Relaxed structures from a DFT study of Be on Si's site in SiC (F-43m)

They can include metastable forms and reference structures, such as a clean host or a free molecule. Learned potentials proposed many of the starting structures, and made any amorphous part.

A periodic cell (BeC128Si127), relaxed in r2SCAN:
256
Lattice="-8.7134 8.7134 8.7134 8.7134 -8.7134 8.7134 8.7134 8.7134 -8.7134" pbc="T T T"
C 7.623 7.624 -7.623
Si 8.713 6.534 -6.536
Si 6.534 8.713 -6.535
C 5.446 7.624 -5.446
Si 4.353 4.359 -4.353
Si 6.534 6.534 -4.357
Si 10.891 6.534 -4.358
Si 4.357 8.714 -4.357
Si 8.712 8.712 -4.357
C 3.265 3.268 -3.266
C 7.623 3.27 -3.264
C 11.98 3.267 -3.268
C 5.444 5.447 -3.266
C 9.801 5.445 -3.268
C 3.269 7.626 -3.269
C 7.623 7.624 -3.268
C 5.446 9.803 -3.268
C 3.268 11.982 -3.268
Si 4.353 2.177 -2.176
Si 13.07 2.179 -2.177
Si 2.176 4.358 -2.177
Si 6.528 4.358 -2.176
Si 10.891 4.356 -2.178
Si 4.354 6.537 -2.178
Si 8.711 6.534 -2.179
Si 2.178 8.713 -2.179
Si 6.534 8.714 -2.179
Si 4.357 10.893 -2.179
Si 2.179 13.071 -2.18
C 3.265 1.09 -1.087
C 7.623 1.089 -1.088
C 11.98 1.09 -1.089
C 1.088 3.268 -1.088
C 5.443 3.268 -1.087
C 9.802 3.267 -1.089
C 3.267 5.447 -1.089
C 7.623 5.446 -1.089
C 1.093 7.628 -1.093
C 5.445 7.625 -1.089
C 9.801 7.623 -1.089
C 3.269 9.803 -1.091
C 1.09 11.982 -1.091
Si -0.001 0.001 0.001
Si 4.356 0.001 -0.001
Si 8.713 0 0.001
Si 13.07 -0.001 0.001
Si 2.176 2.179 0.001
Si 6.534 2.179 0.001
Si 10.892 2.179 0.001
Si -0.002 4.361 0.001
Si 4.354 4.358 0.001
Si 8.712 4.357 0.001
Si 2.174 6.537 -0.001
Si 6.533 6.536 0.001
Si 10.891 6.534 0.002
Si -0.011 8.703 0.011
Si 4.355 8.714 0
Si 2.179 10.89 -0.003
Si 0.003 13.072 -0.003
C 3.267 -1.089 1.089
C 7.624 -1.089 1.089
C 11.981 -1.09 1.09
C 1.088 1.09 1.09
C 5.445 1.09 1.09
C 9.803 1.089 1.089
C 14.159 1.09 1.089
C -1.09 3.269 1.09
C 3.266 3.268 1.09
C 7.623 3.268 1.09
C 11.981 3.269 1.089
C 1.088 5.448 1.09
C 5.445 5.446 1.09
C 9.801 5.445 1.089
C -1.084 7.639 1.084
C 3.267 7.625 1.089
C 7.624 7.624 1.089
C 1.093 9.802 1.084
C 5.445 9.803 1.089
C -1.086 11.984 1.086
C 3.268 11.981 1.087
C 1.089 14.161 1.088
Si 4.357 -2.178 2.177
Si 8.712 -2.178 2.181
Si 13.07 -2.179 2.18
Si 2.177 0.001 2.178
Si 6.534 0.001 2.179
Si 10.892 0.001 2.179
Si -0.001 2.18 2.178
Si 4.355 2.179 2.179
Si 8.714 2.179 2.179
Si 13.07 2.18 2.179
Si -2.179 4.362 2.179
Si 2.175 4.36 2.178
Si 6.534 4.357 2.179
Si 10.894 4.36 2.179
Si 4.355 6.536 2.178
Si 8.714 6.536 2.179
Si -0.018 6.552 2.169
Si 2.176 8.714 2.177
Si 6.534 8.714 2.179
Si -0.003 10.883 2.16
Si 4.356 10.892 2.178
Si -2.179 13.067 2.179
Si 2.18 13.071 2.172
C 3.267 -3.268 3.267
C 7.623 -3.267 3.268
C 11.98 -3.266 3.269
C 1.088 -1.09 3.267
C 5.445 -1.089 3.268
C 9.802 -1.089 3.268
C -1.09 1.09 3.268
C 3.266 1.089 3.268
C 7.624 1.09 3.268
C 11.981 1.09 3.267
C -3.268 3.269 3.267
C 1.088 3.269 3.268
C 5.446 3.268 3.268
C 9.803 3.268 3.267
C 3.268 5.446 3.268
C 7.624 5.446 3.268
C -1.092 5.452 3.266
C -3.273 7.64 3.273
C 1.09 7.622 3.266
C 5.445 7.624 3.268
C 3.267 9.802 3.267
C -1.037 9.862 3.321
C -3.272 11.984 3.272
C 1.092 11.983 3.268
C -1.091 14.158 3.267
Si -2.188 6.553 4.339
Si -4.346 8.703 4.346
Si 4.357 -4.357 4.356
Si 8.712 -4.356 4.359
Si 6.535 -2.178 4.358
Si 10.891 -2.177 4.359
Si 4.356 0 4.357
Si 8.713 0.001 4.358
Si -2.179 2.18 4.356
Si 2.177 2.179 4.356
Si 6.535 2.179 4.357
Si 10.893 2.18 4.356
Si -4.356 4.361 4.356
Si -0.004 4.362 4.354
Si 4.357 4.357 4.356
Si 8.715 4.358 4.356
Si 2.178 6.534 4.355
Si 6.536 6.536 4.357
Si -0.006 8.694 4.351
Si 4.356 8.714 4.357
Si -2.198 10.883 4.356
Si 2.177 10.89 4.354
Si -0.003 13.067 4.354
C 7.623 -5.445 5.447
C 5.445 -3.268 5.445
C 9.802 -3.267 5.446
C 3.267 -1.091 5.445
C 7.624 -1.089 5.446
C 1.089 1.09 5.446
C 5.446 1.089 5.446
C 9.804 1.09 5.444
C -1.089 3.269 5.445
C 3.267 3.267 5.447
C 7.626 3.268 5.445
C -3.267 5.448 5.446
C 1.088 5.446 5.446
C 5.446 5.445 5.446
C 9.802 5.447 5.446
C -1.091 7.622 5.448
C 3.268 7.623 5.446
C 7.624 7.625 5.446
C 1.091 9.804 5.448
C 5.445 9.803 5.447
C -5.451 7.628 5.45
C -3.274 9.802 5.451
Si 8.712 -6.534 6.537
Si 6.535 -4.354 6.538
Si 4.358 -2.18 6.535
Si 8.714 -2.176 6.539
Si 2.176 -0.006 6.534
Si 6.536 0.001 6.537
Si -0.001 2.179 6.535
Si 4.359 2.176 6.536
Si 8.716 2.177 6.534
Si -2.179 4.36 6.533
Si 2.178 4.356 6.536
Si 6.541 4.358 6.533
Si -4.358 6.537 6.532
Si -0.002 6.534 6.535
Si 4.358 6.534 6.536
Si 8.715 6.537 6.535
Si -6.536 8.713 6.536
Si -2.18 8.714 6.534
Si 2.179 8.708 6.537
Si 6.535 8.714 6.536
Si -0.004 10.89 6.535
C 7.623 -7.624 7.626
C 5.445 -5.444 7.625
C 3.267 -3.267 7.625
C 7.623 -3.266 7.625
C 5.447 -1.091 7.623
C -1.09 1.089 7.624
C 3.265 1.091 7.623
C 7.629 1.089 7.62
C -3.267 3.268 7.623
C 1.089 3.267 7.625
C 5.445 3.27 7.621
C -5.446 5.447 7.624
C -1.089 5.446 7.625
C 3.268 5.445 7.625
C 7.625 5.447 7.624
C -7.627 7.626 7.626
C -3.268 7.625 7.625
C 1.089 7.623 7.625
C 5.446 7.624 7.625
Si 6.535 -6.533 8.715
Si 4.359 -4.352 8.717
Si 6.544 -2.161 8.731
Si -0.001 0 8.713
Si 4.362 -0.019 8.719
Si -2.179 2.179 8.713
Si 2.178 2.176 8.717
Si 6.553 2.17 8.716
Si -4.356 4.358 8.712
Si -0.001 4.356 8.715
Si 4.359 4.354 8.716
Si -6.535 6.537 8.712
Si -2.179 6.536 8.713
Si 2.178 6.534 8.715
Si 6.535 6.534 8.714
C 5.447 -3.262 9.805
C 3.265 -1.091 9.805
C 1.088 1.089 9.803
C 5.394 1.147 9.752
C -1.09 3.268 9.803
C 3.264 3.27 9.803
C -3.268 5.446 9.803
C 1.089 5.445 9.803
C 5.446 5.444 9.804
Si 4.374 -2.161 10.901
Be 6.533 -0.172 10.889
Si 2.179 0.001 10.893
Si -0.001 2.179 10.893
Si 4.358 2.169 10.911
Si -2.179 4.357 10.892
Si 2.176 4.358 10.898
C 3.267 -3.265 11.98
C 1.089 -1.089 11.981
C -1.09 1.089 11.982
C 3.262 1.089 11.987
C -3.268 3.268 11.981
C 1.087 3.268 11.983
Si 2.182 -2.176 13.071
Si 0 0.001 13.071
Si -2.179 2.179 13.071
Si 2.176 2.177 13.074
C 1.086 1.09 14.162

A periodic cell (BeC128Si127), relaxed in HSE06:
256
Lattice="-8.6976 8.6976 8.6976 8.6976 -8.6976 8.6976 8.6976 8.6976 -8.6976" pbc="T T T"
C 7.609 7.61 -7.61
Si 8.697 6.523 -6.524
Si 6.523 8.698 -6.523
C 5.436 7.61 -5.436
Si 4.343 4.353 -4.344
Si 6.522 6.523 -4.348
Si 10.871 6.522 -4.35
Si 4.349 8.698 -4.349
Si 8.697 8.697 -4.349
C 3.259 3.262 -3.259
C 7.609 3.264 -3.258
C 11.958 3.261 -3.262
C 5.434 5.438 -3.26
C 9.783 5.434 -3.262
C 3.262 7.611 -3.263
C 7.61 7.61 -3.262
C 5.437 9.785 -3.262
C 3.262 11.96 -3.263
Si 4.344 2.174 -2.171
Si 8.694 2.172 -2.174
Si 13.047 2.175 -2.174
Si 10.871 4.348 -2.174
Si 2.172 4.35 -2.172
Si 6.517 4.351 -2.17
Si 4.346 6.525 -2.173
Si 8.696 6.522 -2.174
Si 2.174 8.697 -2.174
Si 6.522 8.698 -2.175
Si 4.349 10.873 -2.176
Si 2.176 13.048 -2.176
C 3.259 1.087 -1.084
C 7.609 1.086 -1.087
C 11.958 1.087 -1.088
C 1.085 3.262 -1.086
C 5.433 3.262 -1.085
C 9.784 3.261 -1.088
C 3.261 5.437 -1.086
C 7.61 5.436 -1.087
C 1.09 7.614 -1.09
C 5.436 7.611 -1.087
C 9.784 7.608 -1.087
C 3.264 9.785 -1.089
C 1.089 11.96 -1.089
Si -0.001 0.001 0.001
Si 4.348 0 0
Si 8.697 0 0
Si 13.046 -0.001 0.001
Si 2.172 2.175 0.001
Si 6.522 2.174 0.001
Si 10.872 2.175 0.001
Si 4.346 4.35 0.001
Si 8.696 4.348 0.001
Si -0.002 4.352 0.001
Si 2.17 6.525 0
Si 6.521 6.524 0.001
Si 10.871 6.52 0.002
Si -0.011 8.689 0.01
Si 4.348 8.698 0
Si 2.177 10.871 -0.004
Si 0.005 13.051 -0.005
C 3.261 -1.087 1.088
C 7.61 -1.087 1.087
C 11.959 -1.088 1.087
C 1.086 1.087 1.089
C 5.435 1.087 1.088
C 9.785 1.087 1.087
C 14.133 1.087 1.087
C -1.088 3.263 1.088
C 3.26 3.262 1.088
C 7.609 3.261 1.087
C 11.959 3.262 1.087
C 1.086 5.437 1.089
C 5.435 5.436 1.088
C 9.783 5.435 1.087
C -1.083 7.626 1.083
C 3.261 7.611 1.087
C 7.61 7.61 1.087
C 1.092 9.784 1.081
C 5.436 9.785 1.087
C -1.083 11.965 1.083
C 3.263 11.959 1.085
C 1.088 14.135 1.086
Si 0.007 10.873 2.149
Si 4.349 -2.174 2.173
Si 8.696 -2.174 2.176
Si 13.046 -2.174 2.175
Si 2.173 0 2.174
Si 6.523 0 2.175
Si 10.872 0 2.175
Si -0.001 2.176 2.174
Si 4.348 2.175 2.175
Si 8.698 2.175 2.175
Si 13.047 2.176 2.175
Si 6.523 4.349 2.175
Si -2.175 4.353 2.175
Si 2.171 4.351 2.174
Si 10.874 4.351 2.175
Si -0.017 6.537 2.165
Si 4.347 6.523 2.174
Si 8.698 6.523 2.175
Be -2.175 8.477 2.174
Si 2.173 8.698 2.174
Si 6.523 8.698 2.175
Si 4.349 10.872 2.174
Si -2.175 13.046 2.175
Si 2.178 13.049 2.169
C 3.261 -3.262 3.262
C 7.609 -3.261 3.262
C 11.957 -3.26 3.263
C 1.086 -1.088 3.262
C 5.435 -1.087 3.262
C 9.784 -1.087 3.262
C -1.088 1.087 3.262
C 3.261 1.087 3.262
C 7.61 1.087 3.262
C 11.96 1.087 3.261
C -3.262 3.263 3.261
C 1.086 3.262 3.263
C 5.436 3.261 3.262
C 9.785 3.262 3.261
C -1.089 5.44 3.26
C 3.262 5.435 3.262
C 7.61 5.436 3.261
C -3.267 7.626 3.266
C 1.089 7.606 3.259
C 5.435 7.61 3.262
C 3.261 9.784 3.261
C -1.022 9.86 3.327
C -3.267 11.965 3.267
C 1.09 11.961 3.261
C -1.089 14.132 3.261
Si 4.349 -4.35 4.348
Si 6.523 -2.174 4.35
Si 4.348 0 4.349
Si 8.697 0 4.35
Si -2.175 2.176 4.348
Si 2.173 2.175 4.348
Si 6.523 2.174 4.349
Si 10.873 2.175 4.348
Si 4.349 4.348 4.348
Si 8.699 4.35 4.348
Si -4.348 4.352 4.348
Si -0.004 4.353 4.346
Si -2.185 6.537 4.333
Si 2.174 6.52 4.347
Si 6.524 6.524 4.348
Si -4.339 8.689 4.339
Si 4.348 8.697 4.349
Si 2.174 10.87 4.346
Si -0.003 13.045 4.347
Si 8.696 -4.348 4.351
Si 10.87 -2.173 4.351
Si 0.001 8.67 4.35
Si -2.201 10.873 4.356
C 7.609 -5.436 5.437
C 5.435 -3.263 5.435
C 9.784 -3.261 5.437
C 3.261 -1.089 5.436
C 7.61 -1.087 5.437
C 1.087 1.087 5.437
C 5.436 1.086 5.436
C 9.787 1.087 5.434
C -1.087 3.262 5.436
C 3.262 3.261 5.437
C 7.612 3.262 5.435
C -3.261 5.437 5.436
C 1.087 5.435 5.436
C 5.436 5.436 5.436
C 9.785 5.437 5.436
C -5.44 7.614 5.439
C -1.09 7.606 5.438
C 3.261 7.608 5.436
C 7.61 7.611 5.436
C -3.269 9.784 5.442
C 1.087 9.785 5.437
C 5.435 9.785 5.437
Si 8.696 -6.522 6.525
Si 6.523 -4.347 6.526
Si 4.35 -2.178 6.523
Si 8.698 -2.173 6.527
Si 2.172 -0.006 6.522
Si 6.524 0 6.524
Si -0.001 2.175 6.523
Si 4.351 2.172 6.523
Si 8.701 2.174 6.52
Si 2.174 4.348 6.524
Si -2.175 4.351 6.521
Si 6.528 4.351 6.52
Si -4.35 6.525 6.519
Si -0.002 6.52 6.524
Si 4.349 6.522 6.524
Si 8.699 6.525 6.522
Si -6.524 8.697 6.524
Si -2.176 8.698 6.522
Si 2.176 8.692 6.525
Si 6.523 8.698 6.524
C 7.609 -7.61 7.612
C 5.435 -5.435 7.611
C 3.261 -3.262 7.611
C 7.609 -3.26 7.611
C 5.438 -1.092 7.609
C -1.087 1.087 7.61
C 3.261 1.088 7.61
C 7.617 1.087 7.605
C -3.261 3.262 7.61
C 1.088 3.261 7.611
C 5.436 3.264 7.608
C -5.436 5.437 7.61
C -1.088 5.435 7.612
C 3.262 5.434 7.611
C 7.611 5.438 7.609
C -7.612 7.611 7.612
C -3.262 7.611 7.61
C 1.086 7.608 7.611
C 5.435 7.61 7.611
Si 6.523 -6.521 8.699
Si 4.351 -4.345 8.701
Si 6.533 -2.161 8.714
Si -0.001 0 8.698
Si 4.347 -0.027 8.697
Si -2.175 2.175 8.697
Si 2.173 2.172 8.701
Si 6.549 2.175 8.691
Si -4.348 4.35 8.696
Si -0.001 4.348 8.699
Si 4.35 4.347 8.7
Si -6.523 6.525 8.696
Si -2.175 6.523 8.697
Si 2.174 6.522 8.699
Si 6.523 6.523 8.698
C 5.37 1.162 9.72
C 5.437 -3.258 9.787
C 3.259 -1.092 9.788
C 1.086 1.086 9.786
C -1.088 3.261 9.785
C 3.258 3.264 9.785
C -3.262 5.436 9.785
C 1.086 5.436 9.785
C 5.436 5.434 9.786
Si 4.364 -2.161 10.882
Si 2.175 0 10.873
Si -0.001 2.174 10.873
Si 4.341 2.175 10.898
Si -2.175 4.349 10.872
Si 2.17 4.351 10.878
C 3.262 -3.26 11.958
C 1.087 -1.087 11.96
C -1.088 1.087 11.96
C 3.256 1.087 11.966
C -3.262 3.261 11.959
C 1.085 3.262 11.962
Si 2.178 -2.173 13.047
Si 0 0 13.047
Si -2.175 2.175 13.047
Si 2.171 2.174 13.051
C 1.084 1.087 14.136

A periodic cell (BeC128Si127, net moment 2 μB), relaxed in HSE06:
256
Lattice="-8.6976 8.6976 8.6976 8.6976 -8.6976 8.6976 8.6976 8.6976 -8.6976" pbc="T T T"
C 7.628 7.602 -7.602
Si 8.689 6.529 -6.528
Si 6.542 8.692 -6.537
C 7.613 5.431 -5.43
C 11.959 5.434 -5.433
C 5.44 7.612 -5.437
C 9.782 7.603 -5.429
C 7.607 9.785 -5.431
Si 4.35 4.351 -4.351
Si 6.525 6.522 -4.351
Si 4.352 8.698 -4.351
Si 8.697 4.347 -4.346
Si 10.87 6.519 -4.345
Si 6.52 10.872 -4.346
C 7.61 3.259 -3.259
C 11.961 3.26 -3.259
C 5.436 5.436 -3.261
C 9.785 5.433 -3.258
C 3.262 7.612 -3.263
C 7.61 7.61 -3.261
C 5.435 9.785 -3.26
C 3.26 11.96 -3.261
Si 4.349 2.178 -2.178
Si 8.698 2.173 -2.173
Si 13.052 2.173 -2.172
Si 6.523 4.349 -2.175
Si 10.873 4.346 -2.172
Si 4.349 6.524 -2.176
Si 8.697 6.522 -2.174
Si 2.174 8.698 -2.175
Si 6.523 8.698 -2.174
Si 4.347 10.872 -2.173
Si 2.171 13.046 -2.173
C 3.261 1.091 -1.091
C 7.609 1.086 -1.086
C 11.962 1.086 -1.086
C 5.435 3.262 -1.088
C 9.785 3.26 -1.086
C 3.261 5.438 -1.089
C 7.61 5.435 -1.087
C 1.087 7.611 -1.088
C 5.435 7.611 -1.087
C 3.261 9.785 -1.087
C 1.086 11.958 -1.087
C 3.26 14.132 -1.086
Si 4.344 0 0
Si 8.697 0 0
Si 13.054 0 0
Be 17.192 0 0
Si 2.167 2.179 -0.023
Si 6.521 2.174 0
Si 10.874 2.173 0
Si -0.001 4.35 0
Si 8.697 4.347 0
Si 4.348 4.351 -0.005
Si 2.174 6.524 0
Si 6.523 6.523 -0.001
Si 0 8.698 0
Si 4.348 8.698 0
Si 2.174 10.871 0.001
Si -0.001 13.045 0.001
Si 4.348 13.044 0.005
Si 2.167 15.217 0.024
C 3.261 -1.091 1.091
C 7.609 -1.086 1.087
C 11.962 -1.086 1.087
C 1.145 1.149 1.15
C 5.432 1.086 1.086
C 9.785 1.087 1.087
C 14.141 1.086 1.086
C 3.26 3.263 1.087
C 7.609 3.26 1.087
C 11.961 3.26 1.088
C 1.086 5.437 1.087
C 5.434 5.435 1.087
C 9.784 5.435 1.087
C -1.088 7.611 1.088
C 3.261 7.611 1.087
C 7.61 7.61 1.087
C 1.087 9.784 1.088
C 5.435 9.785 1.088
C -1.087 11.958 1.088
C 3.261 11.958 1.09
C 1.085 14.127 1.094
Si 4.349 -2.178 2.178
Si 8.698 -2.173 2.173
Si 13.052 -2.173 2.173
Si 2.167 -0.023 2.179
Si 6.521 -0.001 2.174
Si 10.874 0 2.173
Si -0.023 2.179 2.18
Si 4.344 2.172 2.172
Si 8.697 2.173 2.173
Si 13.052 2.172 2.172
Si 2.171 4.35 2.173
Si 6.521 4.347 2.173
Si 10.872 4.347 2.174
Si -0.001 6.524 2.176
Si 4.347 6.523 2.174
Si 8.697 6.522 2.174
Si -2.175 8.699 2.175
Si 2.174 8.697 2.176
Si 6.523 8.698 2.175
Si 0 10.872 2.176
Si 4.349 10.871 2.177
Si -2.173 13.049 2.176
Si 2.173 13.043 2.179
C 7.61 -3.259 3.259
C 11.961 -3.26 3.26
C 5.435 -1.088 3.262
C 9.785 -1.086 3.26
C 3.259 1.086 3.264
C 7.609 1.087 3.261
C 11.961 1.088 3.261
C -3.262 3.262 3.263
C 1.087 3.266 3.266
C 5.432 3.26 3.26
C 9.784 3.26 3.261
C -1.09 5.438 3.263
C 3.26 5.436 3.261
C 7.608 5.435 3.26
C -3.264 7.611 3.262
C 1.087 7.611 3.263
C 5.435 7.61 3.26
C -1.088 9.784 3.263
C 3.262 9.784 3.264
C -3.262 11.959 3.262
C 1.087 11.956 3.265
Si 8.697 -4.347 4.347
Si 6.523 -2.175 4.349
Si 10.873 -2.173 4.347
Si 8.697 0 4.348
Si 2.171 2.173 4.35
Si 6.521 2.173 4.348
Si 10.872 2.173 4.348
Si -4.351 4.349 4.35
Si 4.347 4.348 4.349
Si 8.692 4.345 4.345
Si 6.52 6.523 4.347
Si 10.869 6.525 4.348
Si -2.174 10.873 4.349
Si 4.35 -4.351 4.351
Si -0.001 -0.001 4.35
Si 4.348 -0.005 4.351
Si -0.006 4.353 4.353
Si -2.177 6.525 4.351
Si 2.175 6.524 4.35
Si 0 8.698 4.35
Si 4.352 8.697 4.352
Si 2.175 10.87 4.352
C 7.613 -5.431 5.431
C 11.959 -5.434 5.434
C 5.436 -3.262 5.437
C 9.785 -3.258 5.433
C 3.261 -1.089 5.438
C 7.61 -1.087 5.436
C 1.086 1.087 5.438
C 5.434 1.087 5.436
C 9.784 1.087 5.435
C -1.09 3.263 5.438
C 3.26 3.261 5.436
C 7.608 3.26 5.435
C -3.265 5.438 5.438
C 1.087 5.437 5.437
C 5.435 5.435 5.435
C 9.784 5.432 5.432
C -1.089 7.611 5.438
C 3.263 7.61 5.438
C 7.607 7.61 5.431
C -3.262 9.786 5.436
C 1.087 9.783 5.438
C 5.44 9.784 5.437
Si 8.689 -6.529 6.529
Si 6.525 -4.351 6.523
Si 10.87 -4.345 6.519
Si 4.349 -2.176 6.525
Si 8.697 -2.174 6.523
Si 2.174 -0.001 6.524
Si 6.523 -0.001 6.523
Si -0.001 2.175 6.524
Si 4.347 2.174 6.524
Si 8.697 2.173 6.522
Si 6.52 4.347 6.523
Si -2.177 4.35 6.525
Si 2.175 4.35 6.524
Si -4.354 6.526 6.526
Si -0.001 6.525 6.525
Si 4.354 6.526 6.526
Si 8.675 6.518 6.519
Si -2.176 8.698 6.524
Si 2.177 8.698 6.525
Si 6.542 8.703 6.537
C 9.842 7.548 7.549
C 7.628 -7.603 7.603
C 5.44 -5.437 7.612
C 9.782 -5.429 7.604
C 3.262 -3.263 7.612
C 7.61 -3.261 7.61
C 1.087 -1.088 7.611
C 5.435 -1.087 7.611
C -1.088 1.088 7.611
C 3.261 1.087 7.611
C 7.61 1.087 7.61
C -3.264 3.262 7.611
C 1.087 3.263 7.611
C 5.435 3.26 7.61
C -1.089 5.437 7.611
C 3.263 5.437 7.61
C 7.607 5.431 7.611
C -3.266 7.611 7.612
C 1.088 7.611 7.611
C 5.443 7.612 7.612
Si 6.542 -6.537 8.693
Si 4.352 -4.352 8.698
Si 2.174 -2.176 8.698
Si 6.523 -2.175 8.698
Si 0 0 8.698
Si 4.348 0 8.698
Si -2.175 2.174 8.699
Si 2.174 2.176 8.698
Si 6.523 2.175 8.698
Si 0 4.35 8.698
Si 4.352 4.352 8.698
Si -2.176 6.524 8.699
Si 2.177 6.525 8.698
Si 6.542 6.537 8.703
C 7.607 -5.431 9.785
C 5.435 -3.26 9.786
C 3.261 -1.087 9.785
C 1.087 1.088 9.785
C 5.435 1.087 9.785
C -1.088 3.262 9.785
C 3.262 3.263 9.784
C -3.262 5.436 9.786
C 1.087 5.438 9.784
C 5.44 5.437 9.784
Si 6.52 -4.347 10.872
Si 4.347 -2.174 10.872
Si 2.174 0.001 10.871
Si 0 2.175 10.872
Si 4.349 2.176 10.871
Si -2.174 4.349 10.873
Si 2.175 4.351 10.871
C 3.26 -3.261 11.96
C 1.086 -1.087 11.958
C -1.087 1.088 11.959
C 3.261 1.089 11.958
C -3.262 3.261 11.96
C 1.087 3.265 11.956
Si -0.001 0.001 13.046
Si 4.348 0.005 13.045
Si -2.173 2.175 13.049
Si 2.173 2.179 13.043
C 3.26 -1.087 14.132
C 1.085 1.094 14.127
Si 2.167 0.023 15.217
